Relaxed structures: Nb2O3

In Nb2O3, a fraction x of the Nb atoms was replaced by Ta. Every composition used one cell of 20 atoms with 8 of these sites, and the atoms and the lattice relaxed.

Nb2O3 (R-3), relaxed in HSE06 (VASP):
{"group": "R-3", "cell": {"a": 8.03, "c": 14.46}, "sites": [["Nb", "6c", 0, 0, 0.222], ["Nb", "18f", 0.0197, 0.2076, 0.4227], ["O", "18f", 0.0219, 0.2011, 0.6759], ["O", "18f", 0.0827, 0.2395, 0.1639]]}

Nb2O3 (R-3), relaxed in PBEsol (VASP):
{"group": "R-3", "cell": {"a": 8.011, "c": 14.452}, "sites": [["Nb", "6c", 0, 0, 0.2229], ["Nb", "18f", 0.022, 0.2108, 0.4224], ["O", "18f", 0.0245, 0.2043, 0.6753], ["O", "18f", 0.0786, 0.2407, 0.1633]]}

Nb2O3 (R-3), relaxed in r2SCAN (VASP):
{"group": "R-3", "cell": {"a": 8.069, "c": 14.52}, "sites": [["Nb", "6c", 0, 0, 0.2217], ["Nb", "18f", 0.0204, 0.2087, 0.4225], ["O", "18f", 0.0229, 0.2021, 0.6758], ["O", "18f", 0.0811, 0.2402, 0.1635]]}

TaNb7O12 (R3), relaxed in PBEsol (VASP):
{"group": "R3", "cell": {"a": 8.02, "c": 14.456}, "sites": [["Nb", "3a", 0, 0, 0.7772], ["Nb", "9b", 0.0221, 0.2104, 0.4227], ["Nb", "9b", 0.1447, 0.6878, 0.2442], ["O", "9b", 0.0238, 0.2038, 0.6752], ["O", "9b", 0.0782, 0.2399, 0.1637], ["O", "9b", 0.1543, 0.6914, 0.9906], ["O", "9b", 0.1719, 0.7463, 0.5032], ["Ta", "3a", 0, 0, 0.2241]]}

TaNb7O12 (R3), relaxed in r2SCAN (VASP):
{"group": "R3", "cell": {"a": 8.073, "c": 14.528}, "sites": [["Nb", "3a", 0, 0, 0.7782], ["Nb", "9b", 0.0204, 0.2085, 0.4229], ["Nb", "9b", 0.1451, 0.6864, 0.244], ["O", "9b", 0.0222, 0.2019, 0.6757], ["O", "9b", 0.0804, 0.239, 0.1638], ["O", "9b", 0.1549, 0.6898, 0.9901], ["O", "9b", 0.1748, 0.7485, 0.503], ["Ta", "3a", 0, 0, 0.2232]]}

Ta5Nb3O12 (P1), relaxed in PBEsol (VASP) (doubtful: the result may have an error that comes from the set-up or the analysis):
20
Lattice="4.0181 2.3143 4.8195 -4.0169 2.2977 4.8265 -0.0137 -4.6387 4.8358" pbc="T T T"
Ta -0.022 -0.007 3.242
O 0.645 -1.425 4.687
O -1.539 0.179 4.686
O 0.916 1.233 4.703
Nb -0.932 -1.321 6.126
Ta 1.586 -0.165 6.129
Ta -0.672 1.443 6.126
O -0.348 -2.989 7.206
O 2.743 1.17 7.175
O -2.403 1.747 7.201
O 2.399 -1.769 7.266
O -2.752 -1.203 7.316
O 0.329 2.952 7.259
Nb 0.663 -1.47 8.359
Ta -1.6 0.132 8.36
Nb 0.921 1.291 8.359
O -0.944 -1.27 9.793
O 1.529 -0.18 9.801
O -0.655 1.399 9.793
Ta 0.011 -0.014 11.233

Ta5Nb3O12 (P1), relaxed in r2SCAN (VASP) (doubtful: the result may have an error that comes from the set-up or the analysis):
20
Lattice="4.0431 2.3237 4.8372 -4.0443 2.3057 4.8469 -0.0162 -4.6667 4.8599" pbc="T T T"
Ta -0.021 -0.012 3.24
O 0.655 -1.423 4.699
O -1.536 0.168 4.695
O 0.906 1.231 4.72
Nb -0.925 -1.331 6.157
Ta 1.586 -0.16 6.157
Ta -0.683 1.434 6.154
O -0.331 -3.022 7.239
O 2.755 1.188 7.202
O -2.432 1.734 7.232
O 2.426 -1.765 7.294
O 0.305 2.969 7.283
O -2.769 -1.233 7.355
Nb 0.668 -1.471 8.393
Ta -1.605 0.117 8.394
Nb 0.91 1.291 8.389
O -0.942 -1.278 9.841
O -0.669 1.385 9.841
O 1.521 -0.175 9.856
Ta 0.007 -0.019 11.297

Ta2O3 (R-3), relaxed in PBEsol (VASP):
{"group": "R-3", "cell": {"a": 8.025, "c": 14.499}, "sites": [["O", "18f", 0.0239, 0.2055, 0.6764], ["O", "18f", 0.0775, 0.2397, 0.1636], ["Ta", "6c", 0, 0, 0.2241], ["Ta", "18f", 0.0216, 0.2089, 0.4231]]}

Ta2O3 (R-3), relaxed in r2SCAN (VASP):
{"group": "R-3", "cell": {"a": 8.07, "c": 14.547}, "sites": [["O", "18f", 0.0224, 0.2031, 0.677], ["O", "18f", 0.0798, 0.2391, 0.1634], ["Ta", "6c", 0, 0, 0.2227], ["Ta", "18f", 0.0202, 0.207, 0.4234]]}
